Relaxed structures from a DFT study of an adlayer of NO on Rh(211)

They can include metastable forms and reference structures, such as a clean host or a free molecule. Learned potentials proposed many of the starting structures, and made any amorphous part.

A slab (N10O10Rh72), relaxed in rev-vdW-DF2 with the first 36 atoms held:
92
Lattice="10.4379 0 0 -2.0876 10.227 0 0 0 25" pbc="T T F"
Rh 9.394 0.852 6
Rh 7.307 2.557 6
Rh 5.219 4.261 6
Rh 3.131 5.966 6
Rh 1.044 7.67 6
Rh -1.044 9.375 6
Rh 3.479 0 6.778
Rh 1.392 1.704 6.778
Rh -0.696 3.409 6.778
Rh 7.654 5.114 6.778
Rh 5.567 6.818 6.778
Rh 3.479 8.522 6.778
Rh 5.915 0.852 7.556
Rh 3.827 2.557 7.556
Rh 1.74 4.261 7.556
Rh -0.348 5.966 7.556
Rh 8.002 7.67 7.556
Rh 5.915 9.375 7.556
Rh 0 0 8.334
Rh 8.35 1.704 8.334
Rh 6.263 3.409 8.334
Rh 4.175 5.114 8.334
Rh 2.088 6.818 8.334
Rh 0 8.522 8.334
Rh 2.436 0.852 9.112
Rh 0.348 2.557 9.112
Rh 8.698 4.261 9.112
Rh 6.611 5.966 9.112
Rh 4.523 7.67 9.112
Rh 2.436 9.375 9.112
Rh 6.959 0 9.89
Rh 4.871 1.704 9.89
Rh 2.783 3.409 9.89
Rh 0.696 5.114 9.89
Rh -1.392 6.818 9.89
Rh 6.959 8.522 9.89
Rh 9.394 0.843 10.635
Rh 7.297 2.554 10.635
Rh 5.214 4.257 10.636
Rh 3.126 5.96 10.638
Rh 1.039 7.664 10.637
Rh -1.047 9.369 10.636
Rh 1.395 1.707 11.441
Rh -0.695 3.409 11.404
Rh 7.656 5.117 11.441
Rh 5.554 6.82 11.431
Rh 1.396 10.215 11.431
Rh 3.478 8.521 11.466
Rh 5.913 0.844 12.23
Rh 3.834 2.551 12.212
Rh 1.741 4.258 12.223
Rh -0.351 5.966 12.223
Rh 7.995 7.675 12.212
Rh 5.908 9.371 12.23
Rh 8.352 1.706 12.925
Rh 2.081 6.81 12.929
Rh 0.011 0.022 12.957
Rh 6.283 3.424 12.957
Rh 4.161 5.084 12.951
Rh -0.026 8.502 12.95
Rh 2.403 0.83 13.755
Rh 0.316 2.526 13.809
Rh 8.674 4.223 13.808
Rh 6.596 5.929 13.755
Rh 4.486 7.595 13.968
Rh 2.369 9.323 13.968
Rh 5.002 1.846 14.631
Rh 2.837 3.46 14.634
Rh 0.82 5.265 14.626
Rh -1.352 6.88 14.633
Rh 7.071 8.679 14.632
Rh 7.138 0.219 14.667
N 9.534 3.154 15.196
N 5.378 6.273 15.197
N 0.896 9.935 15.198
N 3.266 8.261 15.342
N 6.418 1.527 15.905
N 2.155 4.722 15.929
N 0.023 6.468 15.927
N 6.473 10.001 15.907
N 3.865 2.583 16.021
N 8.019 7.71 16.021
O 5.21 5.937 16.324
O 0.6 9.702 16.325
O 9.373 2.957 16.36
O 3.067 8.017 16.486
O 8.913 0.126 16.979
O 6.694 1.946 16.976
O 2.425 5.009 17.044
O 0.252 6.792 17.041
O 3.811 2.492 17.2
O 7.94 7.637 17.199

A slab (N12O12Rh72), relaxed in rev-vdW-DF2 with the first 36 atoms held:
96
Lattice="10.4379 0 0 -2.0876 10.227 0 0 0 25" pbc="T T F"
Rh 9.394 0.852 6
Rh 7.307 2.557 6
Rh 5.219 4.261 6
Rh 3.131 5.966 6
Rh 1.044 7.67 6
Rh -1.044 9.375 6
Rh 3.479 0 6.778
Rh 1.392 1.704 6.778
Rh -0.696 3.409 6.778
Rh 7.654 5.114 6.778
Rh 5.567 6.818 6.778
Rh 3.479 8.523 6.778
Rh 5.915 0.852 7.556
Rh 3.827 2.557 7.556
Rh 1.74 4.261 7.556
Rh -0.348 5.966 7.556
Rh 8.002 7.67 7.556
Rh 5.915 9.375 7.556
Rh 0 0 8.334
Rh 8.35 1.704 8.334
Rh 6.263 3.409 8.334
Rh 4.175 5.114 8.334
Rh 2.088 6.818 8.334
Rh 0 8.523 8.334
Rh 2.436 0.852 9.112
Rh 0.348 2.557 9.112
Rh 8.698 4.261 9.112
Rh 6.611 5.966 9.112
Rh 4.523 7.67 9.112
Rh 2.436 9.375 9.112
Rh 6.959 0 9.89
Rh 4.871 1.704 9.89
Rh 2.783 3.409 9.89
Rh 0.696 5.114 9.89
Rh -1.392 6.818 9.89
Rh 6.959 8.523 9.89
Rh 5.22 4.255 10.636
Rh 3.125 5.965 10.636
Rh 9.391 0.846 10.661
Rh 7.301 2.554 10.658
Rh 1.043 7.664 10.658
Rh -1.049 9.37 10.661
Rh 1.384 1.695 11.388
Rh 9.728 3.403 11.393
Rh 7.646 5.106 11.403
Rh 5.555 6.804 11.407
Rh 3.473 8.512 11.403
Rh 1.388 10.212 11.393
Rh 5.904 0.838 12.232
Rh 3.809 2.536 12.225
Rh 1.723 4.24 12.225
Rh -0.36 5.952 12.232
Rh 8.007 7.665 12.228
Rh 5.908 9.378 12.228
Rh 4.144 5.075 12.91
Rh 8.315 1.672 13.074
Rh 6.205 3.384 13.08
Rh 2.075 6.756 13.079
Rh -0.024 8.481 13.073
Rh 8.316 10.185 13.096
Rh 2.426 0.842 13.773
Rh 0.34 2.545 13.773
Rh 8.654 4.253 13.765
Rh 6.558 5.949 13.777
Rh 4.518 7.616 13.778
Rh 2.436 9.329 13.765
Rh 4.864 1.712 14.64
Rh 2.876 3.522 14.644
Rh 0.704 5.108 14.64
Rh 6.976 0.024 14.666
Rh -1.372 6.84 14.665
Rh 6.951 8.513 14.731
N 0.685 0.839 14.813
N 9.012 2.555 14.798
N 6.852 4.267 14.81
N 2.81 7.567 14.81
N 0.701 9.34 14.798
N 5.648 6.917 15.319
O 0.504 0.617 15.983
N 5.699 0.611 16.008
O 8.803 2.33 15.962
N 4.051 2.813 16.015
O 6.657 4.01 15.97
N 1.945 4.53 16.015
N -0.545 5.702 16.006
O 2.597 7.323 15.969
O 0.522 9.091 15.962
N 8.303 7.935 16.053
N 6.115 9.723 16.053
O 5.375 6.582 16.438
O 5.5 0.378 17.149
O -0.736 5.457 17.146
O 4.156 2.908 17.185
O 2.015 4.651 17.186
O 8.425 8.052 17.219
O 6.206 9.865 17.218

A slab (N12O12Rh72), relaxed in rev-vdW-DF2 with the first 36 atoms held:
96
Lattice="10.4379 0 0 -2.0876 10.227 0 0 0 25" pbc="T T F"
Rh 9.394 0.852 6
Rh 7.307 2.557 6
Rh 5.219 4.261 6
Rh 3.131 5.966 6
Rh 1.044 7.67 6
Rh -1.044 9.375 6
Rh 3.479 0 6.778
Rh 1.392 1.704 6.778
Rh -0.696 3.409 6.778
Rh 7.654 5.114 6.778
Rh 5.567 6.818 6.778
Rh 3.479 8.522 6.778
Rh 5.915 0.852 7.556
Rh 3.827 2.557 7.556
Rh 1.74 4.261 7.556
Rh -0.348 5.966 7.556
Rh 8.002 7.67 7.556
Rh 5.915 9.375 7.556
Rh 0 0 8.334
Rh 8.35 1.704 8.334
Rh 6.263 3.409 8.334
Rh 4.175 5.114 8.334
Rh 2.088 6.818 8.334
Rh 0 8.522 8.334
Rh 2.436 0.852 9.112
Rh 0.348 2.557 9.112
Rh 8.698 4.261 9.112
Rh 6.611 5.966 9.112
Rh 4.523 7.67 9.112
Rh 2.436 9.375 9.112
Rh 6.959 0 9.89
Rh 4.871 1.704 9.89
Rh 2.783 3.409 9.89
Rh 0.696 5.114 9.89
Rh -1.392 6.818 9.89
Rh 6.959 8.522 9.89
Rh 9.391 0.848 10.653
Rh 7.303 2.552 10.653
Rh 5.216 4.257 10.653
Rh 3.127 5.961 10.653
Rh 1.041 7.666 10.653
Rh -1.048 9.37 10.653
Rh 1.38 1.691 11.39
Rh 9.731 3.395 11.39
Rh 7.643 5.1 11.39
Rh 5.556 6.804 11.39
Rh 3.468 8.509 11.39
Rh 1.381 10.213 11.39
Rh 5.9 0.834 12.226
Rh 3.814 2.54 12.234
Rh 1.725 4.242 12.226
Rh -0.361 5.949 12.234
Rh 7.987 7.652 12.226
Rh 5.902 9.358 12.234
Rh 8.309 1.658 13.076
Rh 6.225 3.359 13.076
Rh 4.134 5.067 13.076
Rh 2.05 6.768 13.076
Rh -0.042 8.476 13.076
Rh 8.313 10.177 13.076
Rh 2.416 0.829 13.767
Rh 0.326 2.53 13.759
Rh 8.679 4.238 13.768
Rh 6.589 5.939 13.759
Rh 4.504 7.646 13.767
Rh 2.414 9.348 13.758
Rh 6.965 0.003 14.649
Rh 4.873 1.712 14.649
Rh 2.791 3.413 14.65
Rh 0.698 5.121 14.65
Rh -1.385 6.822 14.65
Rh 6.961 8.53 14.65
N 0.672 0.818 14.799
N 9.017 2.526 14.799
N 6.934 4.227 14.799
N 4.842 5.935 14.799
N 2.759 7.636 14.799
N 0.667 9.344 14.799
O 0.47 0.569 15.959
N 5.799 0.71 16.031
O 8.814 2.279 15.959
N 4.014 2.785 16.02
O 6.733 3.978 15.959
N 1.627 4.123 16.032
O 4.639 5.688 15.959
N -0.161 6.195 16.02
O 2.558 7.387 15.959
N 7.89 7.533 16.032
O 0.464 9.097 15.959
N 6.101 9.604 16.02
O 5.658 0.537 17.191
O 4.115 2.907 17.188
O 1.489 3.954 17.193
O -0.06 6.318 17.187
O 7.753 7.365 17.193
O 6.201 9.727 17.188

A slab (N12O12Rh72), relaxed in rev-vdW-DF2 with the first 36 atoms held:
96
Lattice="10.4379 0 0 -2.0876 10.227 0 0 0 25" pbc="T T F"
Rh 9.394 0.852 6
Rh 7.307 2.557 6
Rh 5.219 4.261 6
Rh 3.131 5.966 6
Rh 1.044 7.67 6
Rh -1.044 9.375 6
Rh 3.479 0 6.778
Rh 1.392 1.704 6.778
Rh -0.696 3.409 6.778
Rh 7.654 5.114 6.778
Rh 5.567 6.818 6.778
Rh 3.479 8.522 6.778
Rh 5.915 0.852 7.556
Rh 3.827 2.557 7.556
Rh 1.74 4.261 7.556
Rh -0.348 5.966 7.556
Rh 8.002 7.67 7.556
Rh 5.915 9.375 7.556
Rh 0 0 8.334
Rh 8.35 1.704 8.334
Rh 6.263 3.409 8.334
Rh 4.175 5.114 8.334
Rh 2.088 6.818 8.334
Rh 0 8.522 8.334
Rh 2.436 0.852 9.112
Rh 0.348 2.557 9.112
Rh 8.698 4.261 9.112
Rh 6.611 5.966 9.112
Rh 4.523 7.67 9.112
Rh 2.436 9.375 9.112
Rh 6.959 0 9.89
Rh 4.871 1.704 9.89
Rh 2.783 3.409 9.89
Rh 0.696 5.114 9.89
Rh -1.392 6.818 9.89
Rh 6.959 8.522 9.89
Rh 9.399 0.843 10.647
Rh 7.297 2.559 10.647
Rh 5.223 4.252 10.647
Rh 3.122 5.968 10.647
Rh 1.048 7.661 10.647
Rh -1.054 9.377 10.647
Rh 1.39 1.703 11.42
Rh 9.737 3.402 11.414
Rh 7.653 5.112 11.42
Rh 5.562 6.811 11.414
Rh 3.478 8.521 11.42
Rh 1.386 10.22 11.414
Rh 5.92 0.851 12.225
Rh 3.825 2.561 12.225
Rh 1.744 4.26 12.225
Rh -0.35 5.97 12.225
Rh 8.007 7.669 12.225
Rh 5.912 9.379 12.225
Rh 8.337 1.688 12.916
Rh 4.161 5.097 12.916
Rh -0.014 8.506 12.916
Rh 6.244 3.386 13.1
Rh 2.068 6.795 13.1
Rh 8.331 10.204 13.1
Rh 2.422 0.827 13.802
Rh 0.326 2.538 13.802
Rh 8.685 4.236 13.802
Rh 6.589 5.947 13.802
Rh 4.51 7.645 13.802
Rh 2.414 9.356 13.802
Rh 7.09 0.159 14.676
Rh 4.87 1.701 14.691
Rh 2.915 3.567 14.676
Rh 0.695 5.11 14.691
Rh -1.26 6.976 14.676
Rh 6.958 8.519 14.691
N 0.679 0.833 14.838
N 6.942 4.242 14.838
N 2.767 7.651 14.838
N 3.523 0.052 15.308
N -0.652 3.461 15.308
N 5.611 6.87 15.308
O 0.481 0.595 16.003
N 6.216 1.187 16.037
N 4.072 2.89 16.047
O 6.744 4.004 16.003
N 2.041 4.596 16.037
N -0.103 6.299 16.047
O 2.569 7.413 16.003
N 8.303 8.005 16.038
N 6.16 9.708 16.047
O 9.529 3.147 16.435
O 5.354 6.557 16.435
O 1.179 9.966 16.435
O 6.319 1.344 17.2
O 4.181 2.992 17.215
O 2.144 4.753 17.2
O 0.006 6.402 17.215
O 8.406 8.161 17.201
O 6.269 9.811 17.215

A slab (N12O12Rh72), relaxed in rev-vdW-DF2 with the first 36 atoms held:
96
Lattice="10.4379 0 0 -2.0876 10.227 0 0 0 25" pbc="T T F"
Rh 9.394 0.852 6
Rh 7.307 2.557 6
Rh 5.219 4.261 6
Rh 3.131 5.966 6
Rh 1.044 7.67 6
Rh -1.044 9.375 6
Rh 3.479 0 6.778
Rh 1.392 1.704 6.778
Rh -0.696 3.409 6.778
Rh 7.654 5.114 6.778
Rh 5.567 6.818 6.778
Rh 3.479 8.522 6.778
Rh 5.915 0.852 7.556
Rh 3.827 2.557 7.556
Rh 1.74 4.261 7.556
Rh -0.348 5.966 7.556
Rh 8.002 7.67 7.556
Rh 5.915 9.375 7.556
Rh 0 0 8.334
Rh 8.35 1.704 8.334
Rh 6.263 3.409 8.334
Rh 4.175 5.114 8.334
Rh 2.088 6.818 8.334
Rh 0 8.522 8.334
Rh 2.436 0.852 9.112
Rh 0.348 2.557 9.112
Rh 8.698 4.261 9.112
Rh 6.611 5.966 9.112
Rh 4.523 7.67 9.112
Rh 2.436 9.375 9.112
Rh 6.959 0 9.89
Rh 4.871 1.704 9.89
Rh 2.783 3.409 9.89
Rh 0.696 5.114 9.89
Rh -1.392 6.818 9.89
Rh 6.959 8.522 9.89
Rh 9.384 0.855 10.647
Rh 7.311 2.547 10.647
Rh 5.209 4.264 10.646
Rh 3.136 5.957 10.647
Rh 1.034 7.673 10.647
Rh -1.039 9.366 10.647
Rh 1.386 1.698 11.414
Rh 9.741 3.407 11.42
Rh 7.649 5.107 11.414
Rh 5.565 6.816 11.42
Rh 3.474 8.516 11.414
Rh 1.39 10.225 11.42
Rh 5.912 0.856 12.225
Rh 3.832 2.555 12.225
Rh 1.737 4.265 12.225
Rh -0.343 5.964 12.225
Rh 8 7.674 12.225
Rh 5.92 9.373 12.225
Rh 6.249 3.392 12.916
Rh 2.074 6.802 12.916
Rh 8.337 10.211 12.916
Rh 8.33 1.682 13.101
Rh 4.155 5.091 13.101
Rh -0.02 8.5 13.1
Rh 2.413 0.834 13.801
Rh 0.333 2.532 13.803
Rh 8.676 4.243 13.801
Rh 6.596 5.941 13.803
Rh 4.5 7.652 13.801
Rh 2.421 9.351 13.803
Rh 5.004 1.863 14.677
Rh 2.783 3.405 14.692
Rh 0.829 5.272 14.677
Rh 9.046 6.813 14.692
Rh 7.092 8.681 14.677
Rh 4.871 10.223 14.692
N 9.027 2.539 14.838
N 4.853 5.948 14.839
N 0.677 9.357 14.838
N 1.434 1.758 15.308
N 7.696 5.166 15.308
N 3.522 8.576 15.308
N 6.163 1.187 16.046
O 8.828 2.302 16.003
N 4.127 2.888 16.039
N 1.988 4.596 16.046
O 4.654 5.71 16.003
N -0.049 6.296 16.039
N 8.249 8.003 16.046
O 0.477 9.118 16.003
N 6.215 9.707 16.038
O 1.177 1.444 16.435
O 7.439 4.851 16.434
O 3.265 8.262 16.435
O 6.271 1.288 17.215
O 4.228 3.043 17.202
O 2.097 4.698 17.215
O 0.052 6.45 17.202
O 8.357 8.104 17.215
O 6.317 9.862 17.201

A slab (N12O12Rh72), relaxed in rev-vdW-DF2 with the first 36 atoms held:
96
Lattice="10.4379 0 0 -2.0876 10.227 0 0 0 25" pbc="T T F"
Rh 9.394 0.852 6
Rh 7.307 2.557 6
Rh 5.219 4.261 6
Rh 3.131 5.966 6
Rh 1.044 7.67 6
Rh -1.044 9.375 6
Rh 3.479 0 6.778
Rh 1.392 1.704 6.778
Rh -0.696 3.409 6.778
Rh 7.654 5.114 6.778
Rh 5.567 6.818 6.778
Rh 3.479 8.522 6.778
Rh 5.915 0.852 7.556
Rh 3.827 2.557 7.556
Rh 1.74 4.261 7.556
Rh -0.348 5.966 7.556
Rh 8.002 7.67 7.556
Rh 5.915 9.375 7.556
Rh 0 0 8.334
Rh 8.35 1.704 8.334
Rh 6.263 3.409 8.334
Rh 4.175 5.114 8.334
Rh 2.088 6.818 8.334
Rh 0 8.522 8.334
Rh 2.436 0.852 9.112
Rh 0.348 2.557 9.112
Rh 8.698 4.261 9.112
Rh 6.611 5.966 9.112
Rh 4.523 7.67 9.112
Rh 2.436 9.375 9.112
Rh 6.959 0 9.89
Rh 4.871 1.704 9.89
Rh 2.783 3.409 9.89
Rh 0.696 5.114 9.89
Rh -1.392 6.818 9.89
Rh 6.959 8.522 9.89
Rh 9.386 0.858 10.648
Rh 7.311 2.546 10.649
Rh 5.208 4.263 10.648
Rh 3.139 5.958 10.648
Rh 1.044 7.669 10.623
Rh -1.045 9.374 10.623
Rh 3.48 0 11.432
Rh 1.398 1.696 11.435
Rh 9.739 3.413 11.427
Rh 7.653 5.112 11.418
Rh 5.571 6.815 11.428
Rh 3.471 8.527 11.436
Rh 5.916 0.858 12.228
Rh 3.833 2.559 12.228
Rh 1.739 4.265 12.22
Rh -0.348 5.958 12.224
Rh 7.995 7.668 12.224
Rh 5.918 9.375 12.22
Rh 6.257 3.401 12.914
Rh 2.063 6.811 12.913
Rh -0.008 8.512 12.911
Rh 8.348 10.201 12.913
Rh 8.329 1.683 13.098
Rh 4.158 5.088 13.098
Rh 0.334 2.527 13.783
Rh 4.497 7.651 13.784
Rh 2.386 0.773 13.883
Rh 8.693 4.264 13.855
Rh 6.614 5.961 13.855
Rh 2.369 9.31 13.883
Rh 5.032 1.901 14.679
Rh 2.775 3.397 14.7
Rh 0.822 5.286 14.66
Rh -1.241 7.001 14.651
Rh 7.103 8.679 14.661
Rh 4.861 10.217 14.7
N 9.035 2.509 14.831
N 4.827 5.945 14.831
N 1.403 1.827 15.328
N 7.56 4.998 15.293
N 3.6 8.56 15.329
N 1.077 9.841 15.255
N 0.156 6.568 15.929
N 8.488 8.278 15.932
N 6.204 1.225 16.043
O 8.847 2.24 15.991
N 4.131 2.91 16.044
O 4.6 5.704 15.991
N 1.901 4.544 16.055
N 6.161 9.592 16.055
O 7.32 4.704 16.417
O 0.939 9.674 16.419
O 1.13 1.556 16.464
O 3.388 8.239 16.465
O 0.46 6.917 17.016
O -1.671 8.641 17.021
O 6.331 1.347 17.208
O 4.222 3.054 17.21
O 1.949 4.596 17.232
O 6.204 9.652 17.231

A slab (N14O14Rh72), relaxed in rev-vdW-DF2 with the first 36 atoms held:
100
Lattice="10.4379 0 0 -2.0876 10.227 0 0 0 25" pbc="T T F"
Rh 9.394 0.852 6
Rh 7.307 2.557 6
Rh 5.219 4.261 6
Rh 3.131 5.966 6
Rh 1.044 7.67 6
Rh -1.044 9.375 6
Rh 3.479 0 6.778
Rh 1.392 1.704 6.778
Rh -0.696 3.409 6.778
Rh 7.654 5.114 6.778
Rh 5.567 6.818 6.778
Rh 3.479 8.523 6.778
Rh 5.915 0.852 7.556
Rh 3.827 2.557 7.556
Rh 1.74 4.261 7.556
Rh -0.348 5.966 7.556
Rh 8.002 7.67 7.556
Rh 5.915 9.375 7.556
Rh 0 0 8.334
Rh 8.35 1.704 8.334
Rh 6.263 3.409 8.334
Rh 4.175 5.114 8.334
Rh 2.088 6.818 8.334
Rh 0 8.523 8.334
Rh 2.436 0.852 9.112
Rh 0.348 2.557 9.112
Rh 8.698 4.261 9.112
Rh 6.611 5.966 9.112
Rh 4.523 7.67 9.112
Rh 2.436 9.375 9.112
Rh 6.959 0 9.89
Rh 4.871 1.704 9.89
Rh 2.783 3.409 9.89
Rh 0.696 5.114 9.89
Rh -1.392 6.818 9.89
Rh 6.959 8.523 9.89
Rh 9.378 0.858 10.669
Rh 7.298 2.544 10.696
Rh 5.229 4.246 10.669
Rh 3.137 5.96 10.652
Rh 1.037 7.66 10.659
Rh -1.049 9.381 10.652
Rh 3.471 0.003 11.37
Rh 1.373 1.712 11.393
Rh 9.717 3.4 11.438
Rh 7.654 5.086 11.433
Rh 5.571 6.804 11.403
Rh 3.488 8.51 11.383
Rh 5.888 0.821 12.198
Rh 3.802 2.538 12.221
Rh 1.75 4.26 12.218
Rh -0.346 5.968 12.211
Rh 8.002 7.677 12.206
Rh 5.906 9.352 12.212
Rh 4.178 5.038 13.039
Rh 2.074 6.764 13.035
Rh -0.047 8.493 13.032
Rh 8.287 10.22 13.041
Rh 8.33 1.704 13.166
Rh 6.28 3.373 13.162
Rh 2.372 0.836 13.726
Rh 2.383 9.318 13.699
Rh 0.328 2.608 13.789
Rh 6.661 5.942 13.775
Rh 4.529 7.594 13.782
Rh 8.738 4.313 13.89
Rh 6.98 8.528 14.604
Rh 4.738 1.587 14.735
Rh 2.774 3.43 14.661
Rh 0.79 5.239 14.748
Rh -1.304 6.959 14.747
Rh 4.771 10.08 14.7
N 0.6 0.895 14.785
N 4.931 5.804 14.777
N 2.76 7.616 14.766
N 0.649 9.364 14.76
N 8.119 1.271 15.044
N 6.001 3.024 15.038
N -0.407 3.685 15.378
N 7.836 5.495 15.378
N 5.434 8.529 15.813
O 4.741 5.549 15.94
O 2.589 7.419 15.945
O 0.492 9.175 15.943
O 0.44 0.663 15.956
N 3.256 2.095 15.978
N 2.155 4.603 16.049
N 8.207 8.193 16.033
N 5.515 0.337 16.067
O 8.43 1.594 16.142
O 6.381 3.309 16.126
N -0.007 6.418 16.106
O 7.612 5.343 16.547
O -0.543 3.466 16.551
O 5.199 8.142 16.911
O 2.935 1.782 17.07
O 2.271 4.689 17.217
O 8.241 8.319 17.202
O 3.161 10.221 17.162
O 0.085 6.533 17.272

A slab (N14O14Rh72), relaxed in rev-vdW-DF2 with the first 36 atoms held:
100
Lattice="10.4379 0 0 -2.0876 10.227 0 0 0 25" pbc="T T F"
Rh 9.394 0.852 6
Rh 7.307 2.557 6
Rh 5.219 4.261 6
Rh 3.131 5.966 6
Rh 1.044 7.67 6
Rh -1.044 9.375 6
Rh 3.479 0 6.778
Rh 1.392 1.704 6.778
Rh -0.696 3.409 6.778
Rh 7.654 5.114 6.778
Rh 5.567 6.818 6.778
Rh 3.479 8.522 6.778
Rh 5.915 0.852 7.556
Rh 3.827 2.557 7.556
Rh 1.74 4.261 7.556
Rh -0.348 5.966 7.556
Rh 8.002 7.67 7.556
Rh 5.915 9.375 7.556
Rh 0 0 8.334
Rh 8.35 1.704 8.334
Rh 6.263 3.409 8.334
Rh 4.175 5.114 8.334
Rh 2.088 6.818 8.334
Rh 0 8.522 8.334
Rh 2.436 0.852 9.112
Rh 0.348 2.557 9.112
Rh 8.698 4.261 9.112
Rh 6.611 5.966 9.112
Rh 4.523 7.67 9.112
Rh 2.436 9.375 9.112
Rh 6.959 0 9.89
Rh 4.871 1.704 9.89
Rh 2.783 3.409 9.89
Rh 0.696 5.114 9.89
Rh -1.392 6.818 9.89
Rh 6.959 8.522 9.89
Rh 9.377 0.858 10.671
Rh 7.297 2.545 10.696
Rh 5.228 4.245 10.671
Rh 3.138 5.96 10.653
Rh 1.036 7.661 10.659
Rh -1.051 9.38 10.653
Rh 3.469 0.003 11.374
Rh 1.373 1.709 11.395
Rh 9.716 3.401 11.437
Rh 7.652 5.086 11.437
Rh 5.575 6.801 11.396
Rh 3.485 8.513 11.374
Rh 5.889 0.821 12.201
Rh 3.803 2.539 12.218
Rh 1.749 4.261 12.213
Rh -0.346 5.968 12.209
Rh 8 7.679 12.214
Rh 5.902 9.347 12.219
Rh 4.18 5.043 13.042
Rh 2.07 6.765 13.032
Rh -0.048 8.495 13.032
Rh 8.281 10.217 13.042
Rh 8.32 1.707 13.166
Rh 6.271 3.38 13.166
Rh 2.366 0.836 13.739
Rh 4.521 7.599 13.739
Rh 2.388 9.316 13.696
Rh 0.324 2.605 13.782
Rh 6.662 5.952 13.783
Rh 8.74 4.312 13.891
Rh 2.78 3.428 14.645
Rh 6.978 8.523 14.645
Rh 4.737 1.577 14.726
Rh 0.805 5.235 14.745
Rh -1.294 6.949 14.745
Rh 4.773 10.07 14.726
N 0.572 0.89 14.781
N 4.933 5.852 14.781
N 2.778 7.622 14.761
N 0.65 9.359 14.761
N 8.068 1.324 15.041
N 5.946 3.057 15.041
N -0.382 3.677 15.377
N 7.854 5.474 15.377
N 3.205 2.043 15.935
O 2.621 7.43 15.943
N 5.536 8.663 15.936
O 0.493 9.168 15.943
O 0.39 0.658 15.95
N 2.182 4.598 16.041
O 4.742 5.628 15.95
N 8.244 8.17 16.041
N 5.494 0.337 16.07
O 8.332 1.693 16.137
O 6.254 3.39 16.137
N 0.014 6.409 16.102
O -0.5 3.445 16.549
O 7.651 5.312 16.549
O 2.87 1.723 17.023
O 5.29 8.271 17.024
O 5.219 -0.001 17.164
O 2.3 4.679 17.209
O 8.3 8.303 17.209
O 0.112 6.529 17.266

A slab (N15O15Rh72), relaxed in rev-vdW-DF2 with the first 36 atoms held:
102
Lattice="10.4379 0 0 -2.0876 10.227 0 0 0 25" pbc="T T F"
Rh 9.394 0.852 6
Rh 7.307 2.557 6
Rh 5.219 4.261 6
Rh 3.131 5.966 6
Rh 1.044 7.67 6
Rh -1.044 9.375 6
Rh 3.479 0 6.778
Rh 1.392 1.704 6.778
Rh -0.696 3.409 6.778
Rh 7.654 5.114 6.778
Rh 5.567 6.818 6.778
Rh 3.479 8.523 6.778
Rh 5.915 0.852 7.556
Rh 3.827 2.557 7.556
Rh 1.74 4.261 7.556
Rh -0.348 5.966 7.556
Rh 8.002 7.67 7.556
Rh 5.915 9.375 7.556
Rh 0 0 8.334
Rh 8.35 1.704 8.334
Rh 6.263 3.409 8.334
Rh 4.175 5.114 8.334
Rh 2.088 6.818 8.334
Rh 0 8.523 8.334
Rh 2.436 0.852 9.112
Rh 0.348 2.557 9.112
Rh 8.698 4.261 9.112
Rh 6.611 5.966 9.112
Rh 4.523 7.67 9.112
Rh 2.436 9.375 9.112
Rh 6.959 0 9.89
Rh 4.871 1.704 9.89
Rh 2.783 3.409 9.89
Rh 0.696 5.114 9.89
Rh -1.392 6.818 9.89
Rh 6.959 8.523 9.89
Rh 3.137 5.95 10.649
Rh 9.384 0.849 10.667
Rh 7.304 2.564 10.652
Rh 5.201 4.267 10.659
Rh 1.05 7.676 10.652
Rh -1.042 9.379 10.658
Rh 1.384 1.699 11.419
Rh -0.697 3.407 11.409
Rh 7.644 5.117 11.409
Rh 5.554 6.813 11.443
Rh 3.492 8.507 11.405
Rh 1.39 10.226 11.406
Rh 5.914 0.863 12.197
Rh 3.78 2.523 12.212
Rh 1.736 4.222 12.191
Rh -0.348 5.969 12.183
Rh 8.011 7.672 12.22
Rh 5.92 9.382 12.214
Rh 8.284 1.698 13.032
Rh 6.168 3.404 13.017
Rh 2.137 6.791 12.972
Rh -0.008 8.453 13.04
Rh 8.304 10.178 13.066
Rh 4.075 5.056 13.264
Rh 8.672 4.293 13.749
Rh 2.47 9.326 13.746
Rh 2.413 0.784 13.841
Rh 4.589 7.76 13.847
Rh 0.277 2.531 13.852
Rh 6.622 6.01 13.863
Rh 4.868 1.661 14.555
N 5.542 4.466 14.586
Rh 0.795 5.104 14.581
N 2.693 5.891 14.707
Rh 7.024 0.107 14.766
N 0.609 0.736 14.798
N 8.798 2.583 14.763
Rh -1.285 6.861 14.775
Rh 7.051 8.606 14.822
N 0.766 9.132 14.761
Rh 2.721 3.28 14.925
N 8.027 5.276 15.375
N 5.772 7.111 15.4
N 3.592 8.904 15.364
N 3.245 1.498 15.722
N 0.833 3.415 15.721
O 5.52 4.171 15.765
O 3.018 6.326 15.795
O 8.571 2.357 15.924
O 0.597 8.859 15.923
O 0.427 0.507 15.97
N 6.054 1.36 16.017
N 0.102 6.189 16.029
N 8.374 8.018 16.147
N 6.196 9.806 16.144
O 7.826 4.953 16.51
O 5.526 6.794 16.531
O 3.309 8.71 16.511
N 3.328 4.07 16.649
O 3.065 1.051 16.817
O 0.442 3.172 16.825
O 6.056 1.523 17.184
O 0.286 6.248 17.189
O 8.471 8.102 17.316
O 6.263 9.933 17.311
O 3.303 3.648 17.722
